Relaxed surfaces of BaCsAs30La32 (P422)

Miller indices refer to the conventional cell with roughly a = 10.7 Å, c = 15.0 Å. A slab's termination, or an adsorbate's site, needn't be the most stable one. Unless it was free, the lattice is the bulk crystal's, which may come from another functional.

A (110) slab (60 As, 2 Ba, 2 Cs and 64 La atoms), relaxed in r2SCAN with the first 50 atoms held:
128
Lattice="15.1466 0 0 0 15.1663 0 0 0 31.5893" pbc="T T F"
La 1.796 5.411 12.424
La 13.351 9.755 12.424
Ba 0 0 13.907
As 3.323 0 13.907
As 7.573 0 13.907
As 11.824 0 13.907
As 0 3.38 13.907
As 3.801 3.775 13.851
As 7.573 4.072 13.907
As 0 7.583 13.907
As 3.998 7.583 13.907
Cs 7.573 7.583 13.907
As 11.149 7.583 13.907
As 7.573 11.094 13.907
As 11.345 11.392 13.851
As 0 11.787 13.907
As 11.345 3.775 13.963
As 3.801 11.392 13.963
La 13.351 5.411 15.39
La 1.796 9.755 15.39
La 9.351 2.145 15.463
La 5.796 13.021 15.463
La 2.105 2.291 15.816
La 5.482 5.31 15.773
La 9.665 9.856 15.773
La 13.041 12.875 15.816
La 5.796 1.556 16.052
La 1.796 6.1 16.079
La 13.351 9.066 16.079
La 9.351 13.611 16.052
La 13.041 1.909 16.198
La 9.665 5.717 16.18
La 5.482 9.449 16.18
La 2.105 13.257 16.198
As 0 0 17.287
As 7.573 7.583 17.418
As 3.801 0.056 17.682
As 0 3.792 17.699
As 3.817 3.792 17.699
As 7.573 3.792 17.699
As 11.33 3.792 17.699
As 3.801 7.527 17.715
As 11.345 7.639 17.715
As 0 11.375 17.699
As 3.817 11.375 17.699
As 7.573 11.375 17.699
As 11.33 11.375 17.699
As 11.345 15.11 17.682
As 7.573 0 17.979
As 0 7.583 18.111
La 13.145 5.429 8.581
La 5.566 13.01 8.638
La 13.476 1.5 8.819
La 1.92 5.493 8.756
La 9.098 5.666 8.84
La 5.844 9.143 8.822
La 13.242 9.47 8.824
La 9.486 13.113 8.793
La 1.442 13.326 8.841
La 5.659 1.868 8.886
As 3.771 7.436 9.843
As 11.273 3.673 9.937
As 11.324 7.415 9.863
As 15.039 7.362 9.889
As 3.706 11.201 9.94
As 3.718 14.971 9.889
As 11.331 15.074 9.885
As 3.772 3.706 10.022
As 11.338 11.28 9.996
As 7.455 14.951 9.978
As 7.51 3.672 10.23
As 15.058 3.744 10.153
As 7.481 11.337 10.189
As 15.093 11.251 10.225
As 7.554 7.508 10.523
As 15.107 15.094 10.682
La 9.363 1.572 11.275
La 1.815 9.067 11.251
La 9.665 9.418 11.426
La 2.106 1.838 11.453
La 5.453 5.6 11.471
La 12.977 13.188 11.497
La 13.24 6.02 11.938
La 5.663 13.533 11.994
La 12.95 2.281 12.075
La 9.698 5.276 12.122
La 5.397 9.824 12.143
La 2.142 12.81 12.053
La 9.323 13.08 12.413
La 5.797 2.073 12.495
La 1.637 1.619 19.117
La 9.477 1.885 19.146
La 13.191 5.654 19.131
La 9.24 9.259 19.139
La 13.443 13.541 19.136
La 5.922 5.855 19.157
La 1.984 9.517 19.16
La 5.604 13.215 19.247
La 5.447 2.112 19.792
La 2.13 5.454 19.793
La 13.094 9.764 19.794
La 9.661 13.022 19.799
La 13.132 2.09 20.347
La 9.606 5.563 20.323
La 5.635 9.547 20.277
La 1.949 13.133 20.294
As 15.095 0.021 21.276
As 3.835 0.09 21.281
As 11.555 7.674 21.324
As 7.685 11.435 21.345
As 0.072 3.977 21.389
As 7.608 7.532 21.352
As 11.031 0.087 21.496
As 7.651 3.454 21.513
As 3.865 3.858 21.528
As 3.515 7.626 21.531
As 11.449 11.466 21.513
As 0.082 11.062 21.609
As 3.976 11.532 21.601
As 11.497 3.96 21.868
La 1.964 1.953 22.533
La 9.557 9.547 22.545
La 5.696 5.692 22.624
La 13.265 13.296 22.613
La 2.307 9.822 22.937
La 9.742 2.173 22.98
Ba 13.463 5.93 23.083
Cs 6.011 13.623 23.537

A (110) slab (60 As, 2 Ba, 2 Cs and 64 La atoms), relaxed in r2SCAN with the first 48 atoms held:
128
Lattice="15.1466 0 0 0 15.1663 0 0 0 31.3103" pbc="T T F"
As 0 0 13.628
As 3.998 0 13.628
Cs 7.573 0 13.628
As 11.149 0 13.628
As 7.573 3.511 13.628
As 11.345 3.808 13.572
As 0 4.204 13.628
Ba 0 7.583 13.628
As 3.323 7.583 13.628
As 7.573 7.583 13.628
As 11.824 7.583 13.628
As 0 10.963 13.628
As 3.801 11.358 13.572
As 7.573 11.656 13.628
As 3.801 3.808 13.684
As 11.345 11.358 13.684
La 1.796 2.172 15.111
La 13.351 12.994 15.111
La 5.796 5.438 15.184
La 9.351 9.728 15.184
La 9.665 2.273 15.494
La 13.041 5.292 15.537
La 2.105 9.874 15.537
La 5.482 12.893 15.494
La 13.351 1.483 15.8
La 9.351 6.027 15.773
La 5.796 9.139 15.773
La 1.796 13.683 15.8
La 5.482 1.866 15.901
La 2.105 5.674 15.919
La 13.041 9.492 15.919
La 9.665 13.3 15.901
As 0 7.583 17.008
As 7.573 0 17.139
As 11.345 0.056 17.436
As 0 3.792 17.42
As 3.817 3.792 17.42
As 7.573 3.792 17.42
As 11.33 3.792 17.42
As 11.345 7.527 17.403
As 3.801 7.639 17.403
As 0 11.375 17.42
As 3.817 11.375 17.42
As 7.573 11.375 17.42
As 11.33 11.375 17.42
As 3.801 15.11 17.436
As 7.573 7.583 17.7
As 0 0 17.832
La 9.583 5.588 8.52
La 5.563 9.578 8.52
La 5.929 1.899 8.613
La 13.412 1.895 8.567
La 1.734 13.271 8.567
La 9.218 13.267 8.613
La 1.811 5.841 8.651
La 13.335 9.325 8.651
As 7.573 7.583 9.175
As 3.832 0.025 9.342
As 11.314 15.141 9.342
As 11.493 3.716 9.631
As 3.653 11.451 9.631
As 3.941 3.876 9.721
As 11.205 11.29 9.721
As 11.351 7.494 9.812
As 3.796 7.672 9.812
As 0.129 3.765 9.855
As 7.766 3.81 9.936
As 7.381 11.356 9.936
As 15.018 11.401 9.855
As 0 0 9.95
As 7.573 0 10.258
As 0 7.583 10.36
La 2.099 1.744 10.908
La 5.9 5.911 10.859
La 9.247 9.256 10.859
La 13.048 13.422 10.908
La 9.787 1.867 11.085
La 5.36 13.299 11.085
La 13.154 5.529 11.158
La 1.993 9.637 11.158
La 2.257 5.369 11.879
La 12.89 9.797 11.879
La 5.512 2.277 11.951
La 9.635 12.889 11.951
La 13.46 1.991 12.236
La 9.493 5.583 12.235
La 5.653 9.583 12.235
La 1.687 13.175 12.236
La 9.365 1.716 18.876
La 2.057 1.897 18.891
La 5.554 5.692 18.921
La 13.351 5.993 18.86
La 1.796 9.173 18.86
La 9.592 9.475 18.921
La 13.089 13.269 18.891
La 5.782 13.45 18.876
La 13.112 2.221 19.38
La 2.035 12.946 19.38
La 9.574 5.461 19.455
La 5.572 9.705 19.455
La 5.828 1.986 19.792
La 9.318 13.181 19.792
La 1.739 5.488 19.878
La 13.407 9.679 19.878
As 3.766 3.694 20.796
As 11.381 11.472 20.796
As 0 7.583 21.037
As 7.573 0 21.118
As 11.353 3.825 21.124
As 3.794 11.341 21.124
As 4.059 7.479 21.237
As 11.088 7.688 21.237
As 3.372 0.023 21.268
As 11.774 15.144 21.268
As 0.104 3.34 21.429
As 7.474 4.132 21.356
As 7.672 11.035 21.356
As 15.042 11.826 21.429
Ba 0 0 21.776
La 9.554 1.908 22.282
La 13.187 5.677 22.283
La 1.959 9.489 22.283
La 5.593 13.259 22.282
La 5.049 5.104 22.742
Cs 7.573 7.583 22.719
La 10.098 10.062 22.742
La 2.502 2.37 22.914
La 12.645 12.796 22.914

A (001) slab (30 As, 1 Ba, 1 Cs and 32 La atoms), relaxed in r2SCAN with the first 24 atoms held:
64
Lattice="10.7242 0 0 0 10.7242 0 0 0 31.2123" pbc="T T F"
As 5.362 5.362 13.543
As 5.362 0 13.724
As 8.015 2.629 13.739
As 2.629 2.709 13.739
As 0 5.362 13.724
As 8.095 8.015 13.739
As 2.709 8.095 13.739
As 0 0 14.218
La 2.97 0.27 15.435
La 10.454 2.97 15.435
La 0.27 7.754 15.435
La 7.754 10.454 15.435
La 5.849 2.778 15.745
La 2.778 4.875 15.745
La 7.946 5.849 15.745
La 4.875 7.946 15.745
Ba 0 0 17.541
As 5.362 0 17.541
As 2.39 2.39 17.541
As 8.334 2.39 17.541
As 0 5.362 17.541
As 5.362 5.362 17.541
As 2.39 8.334 17.541
As 8.334 8.334 17.541
Cs 5.362 5.362 8.333
La 2.902 0.149 8.727
La 10.575 2.902 8.727
La 0.149 7.822 8.727
La 7.822 10.575 8.727
As 7.897 2.696 9.946
As 2.696 2.827 9.946
As 8.029 7.897 9.946
As 2.827 8.029 9.946
As 0 0 9.955
As 5.362 0 10.153
As 0 5.362 10.153
La 5.073 2.506 11.877
La 8.218 5.073 11.877
La 2.506 5.651 11.877
La 5.651 8.218 11.877
La 8.128 0.321 12.009
La 0.321 2.596 12.009
La 10.403 8.128 12.009
La 2.596 10.403 12.009
La 4.927 2.699 19.161
La 8.025 4.927 19.161
La 2.699 5.797 19.161
La 5.797 8.025 19.161
La 7.817 0.233 19.938
La 0.233 2.907 19.938
La 10.492 7.817 19.938
La 2.907 10.492 19.938
As 0 0 20.576
As 2.841 2.716 21.322
As 8.008 2.841 21.322
As 5.362 5.362 21.316
As 2.716 7.884 21.322
As 7.884 8.008 21.322
As 5.362 0 21.565
As 0 5.362 21.565
La 5.472 2.611 22.706
La 2.611 5.253 22.706
La 8.113 5.472 22.706
La 5.253 8.113 22.706

A (111) slab (60 As, 2 Ba, 2 Cs and 64 La atoms), relaxed in r2SCAN with the first 58 atoms held:
128
Lattice="15.1663 0 0 7.5831 16.9388 0 0 0 31.2301" pbc="T T F"
As 7.583 1.554 12.476
La 17.032 16.069 12.646
La 17.338 7.879 12.747
La 9.139 16.292 12.901
La 9.874 7.412 12.989
La 12.893 15.886 13.01
La 5.674 7.241 13.331
La 13.683 7.571 13.363
La 20.604 16.028 13.428
As 7.583 13.12 13.712
As 3.792 5.039 13.906
As 11.375 5.039 13.906
As 15.11 5.045 13.928
As 7.639 5.06 13.898
As 18.975 13.573 13.876
As 11.358 13.523 13.977
As 15.166 13.724 14.014
La 12.994 11.091 14.355
La 13.611 2.532 14.493
La 5.717 2.87 14.519
La 9.856 2.688 14.883
La 5.292 11.177 14.874
La 2.145 2.268 15.02
La 16.649 10.783 14.971
As 7.583 8.636 15.247
La 9.492 11.006 15.216
As 3.792 8.452 15.615
As 11.375 8.452 15.615
As 7.583 16.921 15.615
As 11.656 16.921 15.615
Cs 15.166 16.921 15.615
As 18.677 16.921 15.615
La 17.075 5.897 16.014
As 15.166 8.267 15.983
La 9.728 14.635 16.211
La 9.066 6.121 16.259
La 17.44 14.215 16.347
La 12.875 5.726 16.356
La 13.3 14.033 16.711
La 21.194 14.372 16.738
La 5.411 5.812 16.875
As 7.583 3.18 17.216
As 3.775 3.38 17.253
As 15.222 11.843 17.332
As 7.527 11.858 17.302
As 11.375 11.865 17.324
As 18.958 11.865 17.324
As 11.392 3.33 17.354
As 15.166 3.783 17.518
La 13.021 0.875 17.802
La 6.1 9.333 17.867
La 13.257 9.663 17.899
La 5.31 1.017 18.22
La 17.457 9.492 18.241
La 1.556 0.611 18.329
La 9.755 9.024 18.483
La 9.449 0.835 18.584
As 15.166 15.35 18.754
Cs 16.795 5.43 7.717
La 10.201 4.685 8.003
La 9.666 13.454 8.422
As 12.117 2.732 8.582
As 3.881 2.809 8.634
As 11.768 11.438 8.895
As 7.981 3.121 8.983
As 7.634 11.359 9.259
La 9.717 9.245 9.394
La 9.921 0.871 9.702
La 5.333 8.879 9.692
La 2.362 0.821 9.987
La 6.137 0.766 9.962
La 13.441 0.448 10.082
As 11.118 6.533 10.107
As 7.946 15.229 10.228
La 13.293 8.939 10.269
As 15.4 15.213 10.265
As 11.508 15.222 10.352
La 5.416 4.3 10.545
As 3.677 6.659 10.482
As 19.035 15.17 10.495
As 15.072 6.575 10.73
As 7.555 7.369 10.795
La 13.523 13.052 10.826
La 5.918 13.164 11.081
La 12.989 4.369 11.17
La 9.918 12.862 11.61
La 9.151 4.044 11.653
La 17.245 12.636 11.749
La 17.003 4.336 11.772
As 15.245 1.814 12.006
As 19.449 10.309 12.009
As 11.447 1.679 12.228
As 11.003 10.058 12.186
As 3.888 1.707 12.306
Ba 7.612 10.181 12.319
As 15.152 10.267 12.255
Ba 15.17 6.766 18.921
As 7.535 6.678 18.96
As 3.403 6.804 19.041
As 19.015 15.133 19.042
As 11.866 6.675 19.223
As 11.472 15.14 19.219
La 9.547 4.292 19.442
As 7.571 15.13 19.369
La 9.397 12.576 19.471
La 2.248 4.052 19.598
La 16.915 12.932 19.645
La 5.543 12.382 19.782
La 13.267 12.374 20.024
La 13.45 3.827 20.117
La 5.701 4.078 20.29
As 15.141 9.675 20.455
As 7.614 10.306 20.463
As 11.329 1.917 20.651
As 7.675 1.991 20.719
As 11.297 10.388 20.712
As 3.847 1.712 20.903
As 18.882 10.312 20.851
As 15.377 1.667 21.042
La 5.784 8.101 21.027
La 13.8 16.5 21.105
La 20.626 16.627 21.071
La 9.736 16.292 21.311
La 12.884 8.164 21.548
La 17.301 7.811 21.839
As 15.208 5.652 21.944
As 4.084 5.568 22.382
La 1.99 3.568 22.823

A (100) slab (30 As, 1 Ba, 1 Cs and 32 La atoms), relaxed in r2SCAN with the first 20 atoms held:
64
Lattice="10.7242 0 0 0 15.1466 0 0 0 27.1042" pbc="T T F"
As 2.39 0 11.65
As 8.334 0 11.65
La 5.65 5.482 11.604
La 5.074 9.665 11.604
La 2.617 5.796 13.623
La 8.107 9.351 13.623
La 7.754 2.105 13.769
La 2.97 13.041 13.769
Ba 0 0 14.039
As 5.362 0 14.039
As 0 3.323 14.039
As 5.362 3.817 14.039
As 0 7.573 14.039
As 5.362 7.573 14.039
As 5.362 11.33 14.039
As 0 11.824 14.039
La 2.97 2.105 14.309
La 7.754 13.041 14.309
La 8.107 5.796 14.456
La 2.617 9.351 14.456
Cs 5.303 7.159 6.076
As 5.527 10.048 8.242
La 7.331 12.436 8.371
As 10.612 3.563 8.464
As 10.633 11.226 8.518
As 5.312 4.516 8.567
As 10.471 14.791 8.57
As 5.487 14.793 8.697
La 8.344 5.299 8.83
La 2.366 9.566 8.755
As 0.081 7.369 8.858
La 8.164 1.24 8.979
La 2.292 5.261 9.026
La 8.486 9.252 9.115
La 2.491 13.733 9.072
La 4.869 2.191 10.444
La 0.26 1.965 10.823
La 10.309 12.87 10.968
As 2.695 11.456 11.125
As 7.963 3.546 11.172
As 2.862 7.541 11.162
As 7.731 11.354 11.245
As 7.974 7.392 11.338
As 2.618 3.761 11.482
La 0.418 9.255 11.547
La 5.674 13.684 11.514
La 10.402 5.558 11.605
As 8.566 0.014 16.344
As 2.217 14.987 16.323
La 5.118 5.619 16.487
La 0.481 5.763 16.48
La 5.692 9.436 16.47
La 10.163 9.379 16.517
La 6.079 1.667 16.596
La 4.862 13.189 16.743
As 2.754 7.532 16.762
As 7.991 7.503 16.812
La 10.309 2.27 16.918
As 7.929 3.91 16.889
As 2.706 11.262 16.863
As 7.969 11.409 16.861
La 0.128 12.872 16.907
As 2.754 3.659 17.002
La 2.88 1.353 18.589
